Relaxed surfaces of HfNiH3 (Cmcm)

Miller indices refer to the conventional cell with roughly a = 3.5 Å, b = 10.3 Å, c = 4.3 Å. A slab's termination, or an adsorbate's site, needn't be the most stable one. Unless it was free, the lattice is the bulk crystal's, which may come from another functional.

A (021) slab with O added as an adsorbate (36 H, 12 Hf, 12 Ni and 1 O atoms), relaxed in RPBE with the first 34 atoms held:
61
Lattice="7.016 0 0 -1.754 6.7974 0 0 0 24.288" pbc="T T F"
H 0 4.333 6.077
H 3.508 4.333 6.077
H 1.754 2.392 6.154
H 5.262 2.392 6.154
Ni 0 2.72 6.438
Ni 3.508 2.72 6.438
H 1.754 6.565 6.897
H 5.262 6.565 6.897
Hf 1.754 4.393 7.465
Hf 5.262 4.393 7.465
Hf 1.754 0.852 7.657
Hf 5.262 0.852 7.657
H 0 5.588 7.894
H 3.508 5.588 7.894
H 0 1.079 8.791
H 3.508 1.079 8.791
H 1.754 2.739 8.874
H 5.262 2.739 8.874
Ni 0 2.785 8.947
Ni 3.508 2.785 8.947
H 1.754 0.161 9.645
H 5.262 0.161 9.645
Ni 0 5.287 9.552
H 1.754 5.294 9.584
Ni 3.508 5.287 9.552
H 5.262 5.294 9.584
H 0 2.519 10.555
H 3.508 2.519 10.555
Hf 0 0.411 10.785
Hf 3.508 0.411 10.785
Hf 1.754 3.628 11.003
Hf 5.262 3.628 11.003
H 1.754 1.52 11.233
H 5.262 1.52 11.233
H -0.013 3.858 12.171
H 3.487 3.878 12.181
H 1.753 5.543 12.19
Ni 3.475 5.544 12.21
H 5.272 5.54 12.19
Ni -0.004 5.527 12.264
Ni 1.784 1.25 12.849
Ni 5.262 1.311 12.828
H 0.013 1.299 12.93
H 3.497 1.296 12.881
H 1.749 2.929 13.004
H 5.168 2.972 12.985
H 3.623 5.353 13.807
H 0.092 5.205 13.971
Hf -0.051 3.123 14.216
Hf 3.347 3.336 14.345
Hf 5.31 6.42 14.284
Hf 1.859 6.485 14.32
H 5.22 4.311 14.925
Ni 5.267 1.364 15.34
H 2.522 4.941 15.29
O 1.581 3.07 15.427
Ni 1.736 1.197 15.511
H -0.137 1.324 15.649
H 3.584 6.57 15.638
H 3.652 1.448 15.665
H 0.048 6.462 15.748

A (021) slab with O added as an adsorbate (36 H, 12 Hf, 12 Ni and 1 O atoms), relaxed in RPBE with the first 34 atoms held:
61
Lattice="7.016 0 0 -1.754 6.7974 0 0 0 24.288" pbc="T T F"
H 0 4.333 6.077
H 3.508 4.333 6.077
H 1.754 2.392 6.154
H 5.262 2.392 6.154
Ni 0 2.72 6.438
Ni 3.508 2.72 6.438
H 1.754 6.565 6.897
H 5.262 6.565 6.897
Hf 1.754 4.393 7.465
Hf 5.262 4.393 7.465
Hf 1.754 0.852 7.657
Hf 5.262 0.852 7.657
H 0 5.588 7.894
H 3.508 5.588 7.894
H 0 1.079 8.791
H 3.508 1.079 8.791
H 1.754 2.739 8.874
H 5.262 2.739 8.874
Ni 0 2.785 8.947
Ni 3.508 2.785 8.947
H 1.754 0.161 9.645
H 5.262 0.161 9.645
Ni 0 5.287 9.552
H 1.754 5.294 9.584
Ni 3.508 5.287 9.552
H 5.262 5.294 9.584
H 0 2.519 10.555
H 3.508 2.519 10.555
Hf 0 0.411 10.785
Hf 3.508 0.411 10.785
Hf 1.754 3.628 11.003
Hf 5.262 3.628 11.003
H 1.754 1.52 11.233
H 5.262 1.52 11.233
H 0.01 3.87 12.149
H 5.258 5.524 12.138
H 3.482 3.877 12.159
Ni 0.054 5.541 12.18
H 1.756 5.524 12.207
Ni 3.456 5.535 12.224
Ni 5.28 1.279 12.841
H 0.01 1.214 12.852
Ni 1.77 1.265 12.865
H 3.51 1.309 12.981
H 1.764 2.924 13.001
H 5.215 2.933 13.083
H -0.026 5.339 13.818
H 3.557 5.233 13.85
Hf 0.066 3.31 14.222
Hf 5.269 6.256 14.214
Hf 3.358 3.182 14.339
Hf 1.769 6.438 14.451
H 5.264 4.26 14.966
O 1.716 4.432 14.997
Ni 1.374 1.321 15.375
Ni 5.719 1.322 15.397
H 4.173 1.612 15.412
H -0.096 6.517 15.656
H 3.688 6.494 15.663
H 2.509 2.295 15.942
H 0.028 2.121 16.028

A (021) slab with O added as an adsorbate (36 H, 12 Hf, 12 Ni and 1 O atoms), relaxed in RPBE with the first 34 atoms held:
61
Lattice="7.016 0 0 -1.754 6.7974 0 0 0 24.288" pbc="T T F"
H 0 4.333 6.077
H 3.508 4.333 6.077
H 1.754 2.392 6.154
H 5.262 2.392 6.154
Ni 0 2.72 6.438
Ni 3.508 2.72 6.438
H 1.754 6.565 6.897
H 5.262 6.565 6.897
Hf 1.754 4.393 7.465
Hf 5.262 4.393 7.465
Hf 1.754 0.852 7.657
Hf 5.262 0.852 7.657
H 0 5.588 7.894
H 3.508 5.588 7.894
H 0 1.079 8.791
H 3.508 1.079 8.791
H 1.754 2.739 8.874
H 5.262 2.739 8.874
Ni 0 2.785 8.947
Ni 3.508 2.785 8.947
H 1.754 0.161 9.645
H 5.262 0.161 9.645
Ni 0 5.287 9.552
H 1.754 5.294 9.584
Ni 3.508 5.287 9.552
H 5.262 5.294 9.584
H 0 2.519 10.555
H 3.508 2.519 10.555
Hf 0 0.411 10.785
Hf 3.508 0.411 10.785
Hf 1.754 3.628 11.003
Hf 5.262 3.628 11.003
H 1.754 1.52 11.233
H 5.262 1.52 11.233
H 0.002 3.876 12.122
H 3.509 3.862 12.142
H 1.751 5.535 12.191
Ni 3.445 5.538 12.236
H 5.269 5.54 12.153
Ni 0.061 5.559 12.241
Ni 5.269 1.237 12.837
H -0.007 1.276 12.862
Ni 1.743 1.27 12.879
H 3.513 1.329 12.964
H 1.774 2.972 13.015
H 5.259 2.961 13
H 3.491 5.23 13.858
H 0.008 5.282 13.873
Hf -0.008 3.207 14.13
Hf 3.539 3.164 14.128
Hf 5.24 6.32 14.216
Hf 1.734 6.571 14.459
H 5.239 4.254 14.901
O 1.785 4.337 15.244
Ni 5.499 1.356 15.348
Ni 1.345 1.235 15.371
H 3.776 1.625 15.595
H 3.584 6.54 15.694
H -0.006 6.49 15.771
H -0.047 2.1 15.949
H 1.728 4.19 16.203

A (021) slab (36 H, 12 Hf and 12 Ni atoms), relaxed in RPBE with the first 34 atoms held:
60
Lattice="7.016 0 0 -1.754 6.7974 0 0 0 24.288" pbc="T T F"
H 0 4.333 6.077
H 3.508 4.333 6.077
H 1.754 2.392 6.154
H 5.262 2.392 6.154
Ni 0 2.72 6.438
Ni 3.508 2.72 6.438
H 1.754 6.565 6.897
H 5.262 6.565 6.897
Hf 1.754 4.393 7.465
Hf 5.262 4.393 7.465
Hf 1.754 0.852 7.657
Hf 5.262 0.852 7.657
H 0 5.588 7.894
H 3.508 5.588 7.894
H 0 1.079 8.791
H 3.508 1.079 8.791
H 1.754 2.739 8.874
H 5.262 2.739 8.874
Ni 0 2.785 8.947
Ni 3.508 2.785 8.947
H 1.754 0.161 9.645
H 5.262 0.161 9.645
Ni 0 5.287 9.552
H 1.754 5.294 9.584
Ni 3.508 5.287 9.552
H 5.262 5.294 9.584
H 0 2.519 10.555
H 3.508 2.519 10.555
Hf 0 0.411 10.785
Hf 3.508 0.411 10.785
Hf 1.754 3.628 11.003
Hf 5.262 3.628 11.003
H 1.754 1.52 11.233
H 5.262 1.52 11.233
H 0.001 3.875 12.142
H 3.509 3.875 12.142
Ni 0.002 5.548 12.24
H 1.755 5.546 12.206
Ni 3.509 5.548 12.239
H 5.264 5.546 12.206
Ni 1.758 1.253 12.843
Ni 5.266 1.253 12.843
H 0.003 1.3 12.915
H 3.512 1.301 12.916
H 1.758 2.96 12.998
H 5.265 2.959 12.997
H 0.008 5.245 13.899
H 3.514 5.247 13.896
Hf 0.005 3.184 14.136
Hf 3.512 3.185 14.135
Hf 1.759 6.443 14.327
Hf 5.267 6.44 14.324
H 1.763 4.275 14.9
H 5.267 4.274 14.895
Ni 1.757 1.319 15.35
Ni 5.269 1.32 15.35
H 0.004 1.649 15.643
H 3.515 1.642 15.636
H 0.006 6.502 15.713
H 3.516 6.503 15.71

A (021) slab with CO added as an adsorbate (1 C, 36 H, 12 Hf, 12 Ni and 1 O atoms), relaxed in RPBE with the first 34 atoms held:
62
Lattice="7.016 0 0 -1.754 6.7974 0 0 0 24.288" pbc="T T F"
H 0 4.333 6.077
H 3.508 4.333 6.077
H 1.754 2.392 6.154
H 5.262 2.392 6.154
Ni 0 2.72 6.438
Ni 3.508 2.72 6.438
H 1.754 6.565 6.897
H 5.262 6.565 6.897
Hf 1.754 4.393 7.465
Hf 5.262 4.393 7.465
Hf 1.754 0.852 7.657
Hf 5.262 0.852 7.657
H 0 5.588 7.894
H 3.508 5.588 7.894
H 0 1.079 8.791
H 3.508 1.079 8.791
H 1.754 2.739 8.874
H 5.262 2.739 8.874
Ni 0 2.785 8.947
Ni 3.508 2.785 8.947
H 1.754 0.161 9.645
H 5.262 0.161 9.645
Ni 0 5.287 9.552
H 1.754 5.294 9.584
Ni 3.508 5.287 9.552
H 5.262 5.294 9.584
H 0 2.519 10.555
H 3.508 2.519 10.555
Hf 0 0.411 10.785
Hf 3.508 0.411 10.785
Hf 1.754 3.628 11.003
Hf 5.262 3.628 11.003
H 1.754 1.52 11.233
H 5.262 1.52 11.233
H -0.003 3.867 12.149
H 3.51 3.863 12.146
H 1.751 5.537 12.195
H 5.266 5.547 12.193
Ni 0 5.563 12.209
Ni 3.508 5.553 12.216
Ni 5.264 1.25 12.821
H 0.007 1.274 12.912
Ni 1.75 1.273 12.943
H 3.499 1.29 12.91
H 1.753 2.96 12.995
H 5.262 2.951 12.996
H -0.019 5.256 13.903
H 3.528 5.255 13.884
Hf -0.013 3.209 14.112
Hf 3.52 3.205 14.106
Hf 1.745 6.399 14.278
Hf 5.269 6.395 14.292
H 1.751 4.328 14.803
H 5.264 4.239 14.903
Ni 5.262 1.269 15.319
H -0.083 1.443 15.46
H 3.59 1.452 15.456
Ni 1.757 1.476 15.556
H 0.001 6.589 15.623
H 3.504 6.463 15.691
C 1.747 2.407 17.075
O 1.74 3.008 18.066
